Relaxed structures from a DFT study of interstitial H near the interface of amorphous Al2O3 on amorphous In3GaZn2O8

They can include metastable forms and reference structures, such as a clean host or a free molecule. Learned potentials proposed many of the starting structures, and made any amorphous part.

A periodic cell (Al52Ga10In30O158Zn20), relaxed in r2SCAN:
270
Lattice="11 0 0 0 11 0 0 0 26.1985" pbc="T T T"
O 7.52 9.453 0.245
O 0.364 10.132 0.183
In 8.302 3.503 0.298
In 2.535 3.765 0.6
O 5.567 7.12 0.608
Zn 6.878 0.207 0.817
Zn 3.551 0.382 0.757
Ga 5.735 5.23 1.049
O 9.251 5.186 0.98
O 5.95 3.176 1.147
In 3.486 7.457 1.083
In 9.383 9.144 1.111
O 1.336 7.773 1.161
O 3.853 5.215 1.412
In 0.106 6.063 1.415
Zn 0.037 2.479 1.565
O 9.17 2.264 1.697
O 3.28 9.708 1.714
O 3.293 2.068 1.903
Zn 1.34 9.749 1.937
O 1.033 4.015 2.257
O 9.432 7.504 2.428
O 5.845 0.116 2.457
O 0.859 0.84 2.541
O 8.85 10.551 2.583
Zn 8.464 5.719 2.677
In 5.323 2.134 2.811
O 6.532 5.625 2.76
O 3.954 7.291 3.144
Zn 4.128 5.207 3.404
Ga 10.34 0.141 3.489
Ga 2.339 1.57 3.451
Zn 8.866 2.758 3.515
In 4.309 9.495 3.537
O 0.584 6.547 3.615
O 0.245 9.478 3.619
O 7.16 1.99 3.944
O 9.447 4.531 4.011
Ga 10.195 7.756 4.128
O 4.713 3.553 4.226
O 6.167 8.943 4.214
In 7.282 10.719 4.168
O 3.573 0.419 4.262
In 0.658 4.467 4.306
Zn 2.336 7.157 4.277
O 10.026 1.526 4.606
In 6.438 6.905 4.567
O 2.67 5.323 4.822
O 1.782 2.609 4.865
O 8.552 7.157 5.045
O 2.984 8.754 5.203
Zn 1.205 9.508 5.348
In 6.349 2.901 5.644
O 8.849 10.175 5.602
O 6.869 5.014 5.69
O 10.869 8.129 5.898
Zn 4.338 0.525 6.039
O 6.383 0.52 6.007
In 3.193 3.895 6.149
In 8.979 5.033 6.059
O 0.125 4.867 6.308
O 5.199 6.972 6.286
In 9.158 1.058 6.485
Zn 1.214 1.597 6.481
O 4.553 2.391 6.626
O 8.167 2.982 6.775
O 1.252 10.675 6.835
In 8.897 8.437 6.877
Zn 0.425 6.598 7.053
In 3.924 8.309 7.116
Zn 5.89 5.509 7.323
O 10.658 1.943 7.502
O 4.325 10.351 7.621
O 2.155 2.863 7.697
O 9.4 6.459 7.664
O 1.828 7.797 7.848
O 7.195 8.78 8.045
In 6.459 10.802 8.031
O 4.213 4.738 8.086
Ga 0.961 9.502 8.192
O 8.393 0.588 8.43
In 4.015 2.584 8.707
O 10.213 9.182 8.781
O 5.975 1.761 8.935
In 7.823 2.809 8.881
O 6.882 4.853 8.926
In 0.407 3.031 9.031
Zn 8.68 5.647 9.261
O 4.387 8.097 9.254
O 9.523 3.908 9.724
Zn 2.365 7.558 9.786
O 1.829 9.71 9.821
In 3.964 10.168 9.877
O 3.257 1.139 10.035
In 4.909 5.214 10.05
In 6.596 8.233 9.983
In 9.278 0.135 10.246
O 6.083 10.278 10.219
Ga 10.21 8.091 10.327
O 10.861 1.424 10.418
O 1.844 3.683 10.366
O 8.556 7.239 10.432
O 0.602 6.947 10.569
Zn 1.484 0.464 10.671
O 4.652 3.283 10.741
Zn 6.012 1.692 10.947
O 8.006 1.77 10.905
O 3.26 6.314 11.023
O 6.058 6.524 11.168
O 9.925 9.534 11.546
Ga 3.034 2.712 11.573
In 1.49 5.293 11.674
In 9.367 3.067 11.851
O 3.704 9.532 11.999
Zn 7.915 6.375 12.139
O 2.092 1.282 12.348
In 4.507 7.491 12.301
O 10.855 4.359 12.561
O 7.953 4.518 12.567
O 6.247 8.632 12.635
O 5.261 1.279 12.671
O 2.827 4.082 12.829
Zn 5.467 10.39 12.788
O 9.996 1.479 13.261
Ga 9.934 8.912 13.318
O 8.672 7.56 13.506
Ga 0.812 1.382 13.619
In 2.406 9.397 13.617
O 0.601 8.184 13.732
O 3.382 7.508 13.991
Ga 5.838 2.094 14.197
O 5.641 3.94 14.187
Al 0.03 4.238 14.299
Al 7.51 4.224 14.255
Zn 3.796 4.533 14.332
O 7.65 2.431 14.484
O 1.204 10.839 14.536
In 7.109 8.544 14.561
O 6.309 10.484 14.645
O 0.859 2.778 14.785
O 1.188 5.445 14.784
O 9.395 9.92 14.802
O 9.424 4.518 15
Al 0.75 7.097 15.134
In 9.101 1.098 15.195
O 7.24 5.693 15.345
O 3.097 9.444 15.66
O 5.179 1.601 15.906
O 3.976 5.794 15.86
O 10.15 7.254 15.915
Al 3.644 7.685 15.859
O 5.592 7.69 15.898
Al 8.925 5.944 15.963
Al 1.788 10.492 16.24
Al 6.087 0.091 16.263
O 2.909 3.533 16.276
Al 9.704 8.976 16.324
Al 5.705 5.85 16.362
O 1.936 7.127 16.405
Al 2.204 5.243 16.507
Al 1.169 2.614 16.564
O 8.015 8.505 16.611
O 10.306 2.016 16.733
O 7.773 0.402 16.77
O 2.014 1.104 16.853
Al 4.44 2.893 16.938
O 0.248 9.709 16.928
O 0.497 4.263 17.107
O 5.662 4.189 17.203
Al 9.713 3.55 17.445
O 5.457 9.876 17.374
O 8.823 5.136 17.533
Al 6.468 8.285 17.471
O 7.961 2.87 17.851
O 6.572 6.415 17.94
O 3.926 7.775 17.868
Al 7.194 4.452 18.103
O 2.552 10.231 18.205
Al 7.867 1.207 18.338
O 2.457 5.314 18.312
O 4.145 2.018 18.427
Al 4.072 9.429 18.356
Al 2.487 1.105 18.693
Al 0.795 9.604 18.665
O 1.362 2.549 18.757
Al 2.669 6.963 18.822
Al 1.069 4.38 19.017
O 6.424 0.597 19.183
O 10.105 3.469 19.245
O 1.289 7.99 19.161
O 6.776 8.565 19.23
O 10.109 9.087 19.269
O 9.275 0.861 19.367
Al 10.83 1.841 19.533
O 10.987 5.732 19.487
O 0.75 0.199 19.552
Al 7.167 6.831 19.662
Al 5.014 1.55 19.933
O 7.435 4.753 19.863
Al 10.626 7.432 19.909
Al 9.375 5.039 19.992
O 8.873 6.817 20.029
O 4.493 9.395 20.143
Al 6.341 10.004 20.3
Al 9.434 10.339 20.27
O 3.307 0.882 20.387
O 3.402 6.786 20.447
O 1.84 4.286 20.816
O 5.845 2.859 20.918
O 5.892 6.422 20.852
O 7.931 10.203 21.091
Al 4.766 7.781 21.242
O 0.405 1.908 21.265
Al 6.069 4.671 21.28
O 5.515 0.385 21.407
Al 0.911 0.196 21.459
Al 2.912 5.505 21.542
Al 3.746 10.493 21.491
O 0.092 7.448 21.629
O 2.037 9.832 21.551
O 9.72 4.687 21.712
O 10.373 10.406 21.742
Al 1.372 3.104 22.04
O 6.113 8.788 21.954
Al 6.391 1.732 22.241
O 4.322 4.595 22.162
Al 1.662 8.153 22.372
Al 0.105 5.772 22.532
O 3.591 8.256 22.557
O 8.088 2.156 22.675
O 1.887 6.312 22.721
Al 7.524 9.5 22.656
O 7.119 4.79 22.799
Al 8.682 3.889 22.895
O 2.758 2.408 22.953
O 0.666 4.071 23.274
O 3.923 10.895 23.317
O 0.973 0.428 23.439
Al 10.431 9.979 23.436
Al 4.101 3.432 23.491
O 8.962 8.86 23.471
O 7.001 10.977 23.635
O 5.542 2.391 23.666
Al 2.608 0.89 23.875
O 0.726 8.799 23.862
O 10.107 5.965 23.975
O 4.983 6.39 24.081
Al 8.32 1.218 24.216
Al 6.532 5.714 24.222
Al 4.1 7.851 24.184
Al 5.346 10.739 24.367
O 9.265 3.507 24.536
Al 9.273 7.378 24.471
O 9.77 0.283 24.558
O 7.555 7.063 24.821
O 5.344 9.036 24.807
Al 10.969 4.081 24.88
Al 0.461 0.704 25.338
O 3.978 3.405 25.272
O 2.788 8.033 25.333
O 2.291 0.769 25.561
O 7.414 1.753 25.64
Al 5.648 2.59 25.587
O 6.563 4.556 25.561
Al 0.997 8.447 25.632
O 5.142 0.744 25.82
O 0.333 2.45 25.792
Al 6.53 8.163 25.808
O 10.224 7.852 25.867
O 1.033 5.029 25.957

A periodic cell (Al104Ga20HIn60O316Zn40, charge +1), relaxed in HSE06:
541
Lattice="11 11 0 -11 11 0 0 0 26.1985" pbc="T T T"
O -3.463 9.47 0.245
O 7.541 9.466 0.247
O 0.336 10.077 0.201
O 0.334 21.056 0.207
In -2.739 3.519 0.387
In -2.753 14.525 0.395
O -5.451 7.181 0.623
O 5.529 7.185 0.606
In 2.585 14.759 0.643
In 2.586 3.746 0.658
Zn -4.077 11.227 0.798
Zn 6.92 11.224 0.797
Zn -7.396 11.334 0.765
Zn 3.591 11.343 0.755
O -1.753 5.168 1.032
Ga -5.251 5.296 1.048
O -1.755 16.167 1.027
Ga -5.257 16.305 1.044
In 3.462 7.468 1.087
O 1.31 7.717 1.13
In -1.62 9.096 1.081
O -4.998 14.19 1.139
O 5.993 14.2 1.139
In 3.478 18.459 1.094
O 1.325 18.708 1.139
In -1.613 20.088 1.076
O 3.874 5.218 1.415
In 0.103 6.013 1.41
O 3.876 16.221 1.419
In 0.105 17.012 1.402
Zn 0.065 2.406 1.611
Zn 0.061 13.428 1.598
O -1.807 2.252 1.708
O -7.722 9.67 1.747
O 3.269 9.678 1.74
O -1.81 13.259 1.713
Zn -9.661 9.701 1.948
Zn 1.332 9.714 1.944
O -7.686 13.025 1.921
O 3.302 13.036 1.912
O 1.061 3.959 2.276
O 1.054 14.988 2.262
O -1.547 7.493 2.406
O -5.129 11.127 2.441
O 5.858 11.123 2.431
O -1.528 18.484 2.403
O -2.138 10.495 2.592
O 8.864 10.488 2.583
O -10.124 11.782 2.572
O 0.864 11.807 2.57
Zn -2.534 5.723 2.724
Zn -2.525 16.722 2.726
O -4.475 5.661 2.767
In -5.631 13.131 2.778
In 5.365 13.123 2.766
O -4.467 16.667 2.754
O 3.907 7.264 3.143
O -7.073 7.263 3.155
Zn 4.12 5.169 3.414
Zn 4.138 16.157 3.422
Zn -2.123 2.695 3.538
Ga -0.66 11.093 3.495
Ga 10.336 11.081 3.495
Ga -8.64 12.523 3.473
Ga 2.355 12.537 3.469
Zn -2.112 13.696 3.547
O 0.568 6.49 3.599
In -6.729 9.438 3.575
O 0.255 9.441 3.63
In 4.258 9.437 3.574
O 0.582 17.501 3.619
O 0.257 20.432 3.639
O -1.565 4.482 4.022
O 7.164 12.945 3.958
O -3.834 12.959 3.965
O -1.552 15.484 4.029
Ga -0.799 7.724 4.109
In 7.254 10.689 4.149
Ga -0.789 18.73 4.111
O -4.865 8.935 4.227
O 6.132 8.922 4.193
In -3.731 10.694 4.162
O -6.268 14.505 4.195
O 4.728 14.482 4.186
In 0.646 4.425 4.307
Zn 2.312 7.092 4.288
O -7.463 11.336 4.299
O 3.506 11.33 4.295
In 0.658 15.438 4.305
Zn 2.332 18.089 4.293
O -0.962 1.461 4.619
In -4.572 6.899 4.592
In 6.429 6.897 4.58
O -0.979 12.45 4.641
O 2.665 5.259 4.832
O 2.683 16.257 4.846
O 1.776 2.563 4.88
O 1.767 13.576 4.879
O -2.465 7.127 5.006
O -2.457 18.128 4.996
O -8.053 8.689 5.237
O 2.945 8.683 5.234
Zn 1.187 9.477 5.376
Zn 1.187 20.477 5.385
O -2.204 10.153 5.638
O 8.798 10.157 5.601
In -4.677 13.887 5.627
In 6.298 13.863 5.62
O -4.159 4.978 5.693
O -4.133 15.99 5.687
O -0.16 8.083 5.88
O -0.173 19.099 5.904
In -2.052 4.969 6.047
Zn -6.645 11.502 6.044
O -4.618 11.507 6.027
O 6.324 11.477 5.995
Zn 4.306 11.496 6.05
In -2.031 15.972 6.056
In 3.128 3.849 6.187
In 3.104 14.859 6.229
O 0.096 4.841 6.282
O -5.814 6.943 6.296
O 5.185 6.94 6.28
O 0.117 15.846 6.29
Zn 1.16 1.573 6.511
In -1.89 12.025 6.512
In 9.136 12.031 6.48
Zn 1.135 12.575 6.489
O -6.464 13.38 6.624
O 4.506 13.378 6.63
O -2.902 2.927 6.762
O -2.892 13.946 6.795
In -2.141 19.389 6.82
In -2.121 8.391 6.851
O -9.823 10.638 6.876
O 1.173 10.649 6.862
Zn 0.37 6.561 7.049
In 3.882 8.241 7.122
In -7.115 8.252 7.114
Zn 0.374 17.568 7.058
Zn -5.17 5.438 7.317
Zn -5.131 16.463 7.316
O -0.403 1.984 7.493
O -0.423 13.018 7.47
O -1.675 6.394 7.635
O -6.659 10.289 7.618
O 4.294 10.283 7.627
O -1.655 17.407 7.643
O 2.124 2.815 7.732
O 2.109 13.787 7.76
O 1.785 7.744 7.861
O 1.774 18.75 7.871
O 7.17 8.733 7.972
O -3.825 8.781 8.008
In 6.423 10.744 8
In -4.549 10.782 8.034
O 4.177 4.699 8.072
O 4.144 15.686 8.105
Ga 0.924 9.452 8.201
Ga 0.907 20.449 8.217
O 8.345 11.534 8.402
O -2.641 11.583 8.493
O -0.82 9.072 8.712
In -7.007 13.529 8.697
In 3.979 13.502 8.722
O -0.832 20.144 8.833
O -4.211 4.794 8.942
In 7.761 13.728 8.855
In -3.222 13.798 8.891
O -4.163 15.812 8.932
O -5.049 12.709 8.979
O 5.926 12.688 8.951
In 0.349 2.979 9.088
In 0.348 13.949 9.079
Zn -2.383 5.55 9.229
O -6.651 8.021 9.214
O 4.363 8.002 9.219
Zn -2.367 16.608 9.257
O -1.588 3.802 9.697
Zn 2.219 7.51 9.819
In -4.485 8.115 9.85
O -9.194 9.634 9.825
O 1.808 9.633 9.828
In -7.079 10.098 9.818
O -1.529 14.866 9.8
Zn 2.276 18.498 9.814
In 6.528 8.131 9.852
In 3.94 10.084 9.865
In 4.745 5.239 10.025
O -7.748 12.064 9.982
O 3.247 12.056 10.064
In 4.828 16.164 10.064
O 6.046 10.151 10.188
In 9.268 11.036 10.183
Ga -0.911 8.037 10.264
O -4.97 10.13 10.304
In -1.804 11.168 10.329
O -0.149 1.295 10.353
O 1.768 3.756 10.365
O -2.548 7.166 10.377
O -0.135 12.298 10.354
O 1.713 14.659 10.442
O -2.516 18.204 10.424
Ga -0.853 19.041 10.372
O 0.466 6.913 10.632
O 0.518 17.878 10.635
Zn -9.5 11.415 10.667
Zn 1.486 11.389 10.713
O 4.558 14.235 10.745
O -6.436 14.29 10.716
Zn 5.94 12.619 10.95
O 7.952 12.622 10.889
Zn -5.06 12.811 10.974
O -3.044 12.808 10.991
O 3.184 17.267 11.046
O 3.153 6.325 11.051
O 5.966 6.504 11.121
O -5.038 6.52 11.161
O -1.216 9.484 11.488
Ga -8.083 13.79 11.544
Ga 2.939 13.708 11.599
O -1.126 20.482 11.572
In 1.361 5.319 11.826
In 1.405 16.255 11.764
In -1.798 2.923 11.861
In -1.724 14.147 11.937
O -7.352 9.469 11.958
O 3.705 9.502 12.024
Zn -3.175 6.324 12.103
Zn -3.201 17.482 12.172
In -6.572 7.451 12.313
In 4.458 7.461 12.296
O -8.929 12.318 12.308
O -0.199 3.999 12.41
O 1.995 12.295 12.379
Zn -5.49 10.319 12.459
O -3.112 4.473 12.569
O -5.733 12.182 12.666
O 5.295 12.193 12.704
O -3.073 15.623 12.689
O 2.838 4.116 12.814
O 6.211 8.51 12.751
O -4.875 8.572 12.81
Zn 5.505 10.306 12.809
O -0.199 15.3 12.754
O 2.788 15.065 12.869
Ga -1.074 8.797 13.223
O -1.049 12.421 13.244
O -1.003 1.403 13.32
Ga -1.062 19.9 13.353
O -2.368 7.506 13.454
Ga 0.817 1.403 13.607
In -8.567 9.402 13.645
O -2.328 18.561 13.559
O 0.627 8.286 13.684
In 2.449 9.39 13.668
Ga 0.764 12.347 13.715
O 0.62 19.199 13.758
O 0.892 5.612 14.028
O 3.397 7.466 14.019
O 3.353 18.508 14.026
Al -0.066 4.176 14.138
Ga -5.277 13.04 14.184
Ga 5.86 13.023 14.219
O -5.494 14.888 14.216
O 5.63 14.867 14.226
Al -3.52 4.185 14.263
Al -3.722 15.219 14.255
Zn 3.677 4.519 14.398
O -3.45 13.454 14.361
Zn 3.796 15.471 14.376
O -9.704 10.887 14.542
O 7.666 13.391 14.468
Al 0.071 15.179 14.489
In -3.879 8.498 14.587
In 7.122 8.525 14.627
O 1.304 10.848 14.603
O 0.921 2.85 14.733
O -1.536 9.812 14.725
O 6.347 10.459 14.695
O -4.317 10.624 14.669
In -2.405 11.722 14.69
O 9.431 9.902 14.848
O 1.244 16.427 14.804
Al 0.735 7.036 14.947
O -1.595 4.471 14.967
O 0.815 13.675 14.961
Al 0.804 18.085 15.134
In 9.114 12.07 15.217
O -3.753 5.682 15.332
O -1.416 15.367 15.444
O -3.717 16.6 15.421
O 3.081 9.341 15.718
O -7.845 9.465 15.672
O -0.828 7.226 15.825
Al -2.05 5.916 15.906
Al 3.632 7.6 15.872
Al -7.333 7.694 15.879
O -5.369 7.699 15.919
O -5.773 12.561 15.933
O 5.238 12.569 15.95
O 4.017 16.808 15.876
O -0.801 18.228 15.916
O 4.023 5.754 15.95
O 5.627 7.644 15.954
Al -2.046 16.949 16.068
O 1.894 6.871 16.227
O 2.981 3.53 16.282
Al -1.227 8.935 16.281
Al -9.152 10.524 16.255
Al 1.86 10.479 16.297
Al -4.776 11.118 16.329
Al 6.136 11.063 16.317
O 3.016 14.545 16.299
Al -1.234 19.95 16.345
Al 5.739 5.838 16.445
Al -5.263 5.856 16.381
O 1.969 18.137 16.422
Al 1.189 2.642 16.503
O 8.075 8.438 16.64
O -2.935 8.538 16.597
Al 2.273 16.277 16.556
O -0.643 2.069 16.683
Al 2.33 5.186 16.732
Al 1.401 13.648 16.705
O 7.824 11.393 16.802
O -3.071 11.497 16.766
O 0.265 9.73 16.941
O -8.972 12.149 16.865
H -0.749 12.149 16.927
O 2.161 12.088 16.895
O 0.308 20.714 16.924
O 0.62 4.317 17.031
Al -6.489 13.876 16.963
Al 4.539 13.88 16.977
O 0.635 15.285 17.121
O -0.406 12.991 17.221
O 5.728 15.198 17.213
O -5.466 9.88 17.35
O -5.273 15.162 17.251
Al -1.241 3.569 17.424
O 5.493 9.825 17.398
Al -1.192 14.701 17.36
O -2.125 5.146 17.494
Al -4.473 8.28 17.48
Al 6.53 8.258 17.511
O -2.117 16.265 17.701
O -2.908 13.952 17.797
O -4.373 6.427 17.938
O 3.847 7.728 17.877
O -7.04 7.801 17.875
O 8.023 13.885 17.855
O -4.417 17.405 17.995
Al -3.744 4.47 18.103
O 2.59 10.204 18.224
O -8.391 10.28 18.183
Al -3.742 15.481 18.154
Al -6.879 9.459 18.331
Al -3.062 12.307 18.346
Al 4.096 9.377 18.364
Al 7.912 12.227 18.357
O -6.82 13.041 18.448
O 2.533 16.353 18.35
O 2.515 5.304 18.475
O 4.241 13.027 18.469
Al 0.829 9.621 18.687
Al -8.479 12.146 18.71
Al 2.579 12.104 18.741
Al 0.847 20.642 18.661
O 1.409 2.593 18.8
O 1.543 13.615 18.766
Al 2.713 18.003 18.863
Al 2.692 6.963 18.972
Al 1.077 4.382 19.116
O -4.531 11.672 19.114
Al 1.129 15.428 19.06
O -0.815 3.506 19.204
O 1.303 7.994 19.161
O -4.197 8.572 19.229
O 6.473 11.601 19.175
O -0.761 14.563 19.194
O 1.355 19.056 19.194
O -0.847 20.123 19.246
O 6.804 8.552 19.26
O -0.848 9.126 19.295
O -1.676 11.922 19.366
O 9.333 11.892 19.365
Al -0.091 12.9 19.41
Al -0.12 1.864 19.547
O 0.009 5.767 19.459
O -10.194 11.23 19.549
O 0.807 11.246 19.503
O 0.064 16.821 19.451
Al -3.807 6.836 19.678
Al -3.795 17.827 19.726
O -3.516 4.781 19.856
Al -0.36 7.459 19.917
O -3.533 15.779 19.904
Al -1.552 16.096 19.914
Al -0.33 18.485 19.917
Al -1.593 5.065 19.974
O -2.097 6.838 20.023
Al -5.936 12.592 19.96
Al 5.088 12.56 19.982
O -6.476 9.428 20.118
O -2.082 17.858 20.05
O 4.521 9.378 20.15
Al -4.635 10.029 20.279
Al 6.369 10.013 20.305
Al -1.537 10.402 20.257
Al 9.472 10.362 20.26
O -7.664 11.929 20.398
O 3.364 11.882 20.407
O 3.432 17.812 20.487
O 3.413 6.805 20.568
O 1.813 4.339 20.919
O -5.076 6.432 20.868
O 5.912 6.43 20.899
O 1.849 15.349 20.864
O -3.048 10.252 21.049
O -5.113 13.877 20.972
O 5.909 13.871 20.969
O 7.968 10.224 21.07
O 0.466 12.946 21.191
O 0.435 1.919 21.278
Al -6.198 7.806 21.257
Al 4.81 7.799 21.311
Al -4.879 15.673 21.335
Al 6.114 15.678 21.324
Al 0.939 11.243 21.43
O -5.436 11.416 21.352
O 5.574 11.4 21.399
O 2.042 9.854 21.528
Al -7.209 10.537 21.465
Al 3.773 10.485 21.494
Al -10.048 11.209 21.462
O -1.187 4.659 21.646
O 0.124 7.454 21.627
O -8.914 9.859 21.558
O -1.184 15.696 21.613
Al 2.936 16.544 21.598
O 0.124 18.487 21.635
Al 2.919 5.525 21.666
O 10.412 10.418 21.726
O -0.603 10.462 21.722
O -4.861 8.839 21.933
O 6.146 8.833 21.976
Al 1.359 14.137 22.045
Al 1.351 3.117 22.101
O 4.332 4.6 22.232
O 4.35 15.62 22.196
Al -4.505 12.714 22.303
Al 6.493 12.726 22.303
Al 1.665 8.191 22.386
Al 1.687 19.179 22.379
Al 0.086 5.783 22.533
Al 0.084 16.793 22.499
O -7.391 8.26 22.568
O 3.595 8.328 22.579
Al -3.475 9.612 22.635
Al 7.54 9.603 22.66
O -2.849 13.328 22.684
O 8.152 13.313 22.702
O -3.84 4.874 22.835
O 1.86 6.343 22.813
O -3.841 15.88 22.844
O 1.864 17.324 22.763
Al -2.202 4.115 22.993
O -8.264 13.426 23.019
O 2.746 13.46 22.989
Al -2.188 15.145 22.964
O 0.62 4.072 23.341
O -7.027 10.94 23.275
O 3.957 10.95 23.287
O 0.61 15.065 23.302
O -2.054 8.934 23.447
Al -0.581 10.034 23.41
O -10.005 11.428 23.43
O 0.997 11.466 23.405
Al -0.566 21.004 23.422
O -4.007 11.106 23.539
Al -6.88 14.406 23.522
Al 4.125 14.44 23.505
O -2.043 19.916 23.468
O 7.023 11.106 23.577
O -5.436 13.399 23.689
O 5.563 13.411 23.686
O -1.213 5.92 23.765
O -1.207 16.904 23.759
O 0.709 8.845 23.853
Al -8.37 11.859 23.873
Al 2.627 11.905 23.858
O 0.729 19.82 23.861
O -6.029 6.433 24.119
O 4.976 6.482 24.072
Al -4.475 5.775 24.242
Al -6.891 7.902 24.202
Al 4.101 7.941 24.209
Al -4.488 16.785 24.239
Al -5.606 10.81 24.332
Al 5.388 10.829 24.334
Al 8.507 12.487 24.255
Al -2.449 12.561 24.253
Al -1.791 7.416 24.399
Al -1.786 18.393 24.411
O -1.186 11.347 24.549
O -1.669 3.375 24.61
O 9.812 11.321 24.558
O -1.671 14.379 24.591
O -3.483 7.14 24.825
O -5.651 9.105 24.798
O 5.346 9.128 24.812
O -3.482 18.136 24.836
Al 0.068 14.844 24.94
Al 0.065 3.827 24.971
O 2.776 8.067 25.343
Al 0.515 11.609 25.339
O -7.006 14.383 25.306
O 3.995 14.403 25.293
O 2.79 19.044 25.346
Al 0.515 0.588 25.351
O -8.665 11.593 25.545
O 2.33 11.628 25.532
O -4.407 4.635 25.594
Al 0.975 8.428 25.614
O -3.551 12.803 25.636
O 7.442 12.795 25.65
Al -5.328 13.579 25.589
Al 5.668 13.593 25.588
O -4.429 15.646 25.594
Al 0.99 19.406 25.619
O -0.783 7.802 25.785
Al -4.494 8.221 25.811
Al 6.503 8.226 25.811
O -5.819 11.756 25.826
O 5.17 11.774 25.825
O 0.432 13.326 25.841
O -0.77 18.774 25.793
O 0.443 2.305 25.852
O 1.011 4.918 25.985
O 1.014 15.93 25.961
